Relaxed structures: MgAuGa

In MgAuGa, a fraction x of the Ga atoms was replaced by Al. Every composition used one cell of 12 atoms with 4 of these sites, and the atoms and the lattice relaxed.

MgAuGa (F-43m), relaxed in optB88-vdW (VASP):
{"group": "F-43m", "cell": {"a": 6.256}, "sites": [["Au", "4d", 0.25, 0.25, 0.75], ["Ga", "4b", 0, 0, 0.5], ["Mg", "4a", 0, 0, 0]]}

MgAuGa (F-43m), relaxed in BEEF-vdW (VASP):
{"group": "F-43m", "cell": {"a": 6.339}, "sites": [["Au", "4d", 0.25, 0.25, 0.75], ["Ga", "4b", 0, 0, 0.5], ["Mg", "4a", 0, 0, 0]]}

Mg4Au4AlGa3 (P-43m), relaxed in PBEsol (our DFT code):
{"group": "P-43m", "cell": {"a": 6.18}, "sites": [["Al", "1b", 0.5, 0.5, 0.5], ["Au", "4e", 0.2526, 0.2526, 0.7474], ["Ga", "3d", 0, 0, 0.5], ["Mg", "1a", 0, 0, 0], ["Mg", "3c", 0, 0.5, 0.5]]}

Mg4Au4AlGa3 (P-43m), relaxed in HSE06 (our DFT code):
{"group": "P-43m", "cell": {"a": 6.223}, "sites": [["Al", "1b", 0.5, 0.5, 0.5], ["Au", "4e", 0.253, 0.253, 0.747], ["Ga", "3d", 0, 0, 0.5], ["Mg", "1a", 0, 0, 0], ["Mg", "3c", 0, 0.5, 0.5]]}

Mg2Au2AlGa (P-4m2), relaxed in r2SCAN (our DFT code):
{"group": "P-4m2", "cell": {"a": 4.373, "c": 6.21}, "sites": [["Al", "1d", 0, 0, 0.5], ["Au", "2g", 0, 0.5, 0.2555], ["Ga", "1b", 0.5, 0.5, 0], ["Mg", "1a", 0, 0, 0], ["Mg", "1c", 0.5, 0.5, 0.5]]}

Mg2Au2AlGa (P-4m2), relaxed in PBEsol (our DFT code):
{"group": "P-4m2", "cell": {"a": 4.365, "c": 6.194}, "sites": [["Al", "1d", 0, 0, 0.5], ["Au", "2g", 0, 0.5, 0.255], ["Ga", "1b", 0.5, 0.5, 0], ["Mg", "1a", 0, 0, 0], ["Mg", "1c", 0.5, 0.5, 0.5]]}

Mg2Au2AlGa (P-4m2), relaxed in optB88-vdW (VASP):
{"group": "P-4m2", "cell": {"a": 4.407, "c": 6.252}, "sites": [["Al", "1d", 0, 0, 0.5], ["Au", "2g", 0, 0.5, 0.2576], ["Ga", "1b", 0.5, 0.5, 0], ["Mg", "1a", 0, 0, 0], ["Mg", "1c", 0.5, 0.5, 0.5]]}

Mg2Au2AlGa (P-4m2), relaxed in BEEF-vdW (VASP):
{"group": "P-4m2", "cell": {"a": 4.456, "c": 6.317}, "sites": [["Al", "1d", 0, 0, 0.5], ["Au", "2g", 0, 0.5, 0.2585], ["Ga", "1b", 0.5, 0.5, 0], ["Mg", "1a", 0, 0, 0], ["Mg", "1c", 0.5, 0.5, 0.5]]}

Mg2Au2AlGa (P-4m2), relaxed in HSE06 (our DFT code):
{"group": "P-4m2", "cell": {"a": 4.389, "c": 6.242}, "sites": [["Al", "1d", 0, 0, 0.5], ["Au", "2g", 0, 0.5, 0.2557], ["Ga", "1b", 0.5, 0.5, 0], ["Mg", "1a", 0, 0, 0], ["Mg", "1c", 0.5, 0.5, 0.5]]}

Mg4Au4Al3Ga (P-43m), relaxed in PBEsol (our DFT code):
{"group": "P-43m", "cell": {"a": 6.179}, "sites": [["Al", "3c", 0, 0.5, 0.5], ["Au", "4e", 0.2524, 0.2524, 0.2524], ["Ga", "1a", 0, 0, 0], ["Mg", "1b", 0.5, 0.5, 0.5], ["Mg", "3d", 0, 0, 0.5]]}

Mg4Au4Al3Ga (P-43m), relaxed in HSE06 (our DFT code):
{"group": "P-43m", "cell": {"a": 6.215}, "sites": [["Al", "3c", 0, 0.5, 0.5], ["Au", "4e", 0.2527, 0.2527, 0.2527], ["Ga", "1a", 0, 0, 0], ["Mg", "1b", 0.5, 0.5, 0.5], ["Mg", "3d", 0, 0, 0.5]]}

MgAuAl (F-43m), relaxed in r2SCAN (our DFT code):
{"group": "F-43m", "cell": {"a": 6.19}, "sites": [["Al", "4b", 0, 0, 0.5], ["Au", "4d", 0.25, 0.25, 0.75], ["Mg", "4a", 0, 0, 0]]}

MgAuAl (F-43m), relaxed in PBEsol (our DFT code):
{"group": "F-43m", "cell": {"a": 6.178}, "sites": [["Al", "4b", 0, 0, 0.5], ["Au", "4d", 0.25, 0.25, 0.75], ["Mg", "4a", 0, 0, 0]]}

MgAuAl (F-43m), relaxed in optB88-vdW (VASP):
{"group": "F-43m", "cell": {"a": 6.225}, "sites": [["Al", "4b", 0, 0, 0.5], ["Au", "4d", 0.25, 0.25, 0.75], ["Mg", "4a", 0, 0, 0]]}

MgAuAl (F-43m), relaxed in BEEF-vdW (VASP):
{"group": "F-43m", "cell": {"a": 6.281}, "sites": [["Al", "4b", 0, 0, 0.5], ["Au", "4d", 0.25, 0.25, 0.75], ["Mg", "4a", 0, 0, 0]]}

MgAuAl (F-43m), relaxed in HSE06 (our DFT code):
{"group": "F-43m", "cell": {"a": 6.21}, "sites": [["Al", "4b", 0, 0, 0.5], ["Au", "4d", 0.25, 0.25, 0.75], ["Mg", "4a", 0, 0, 0]]}
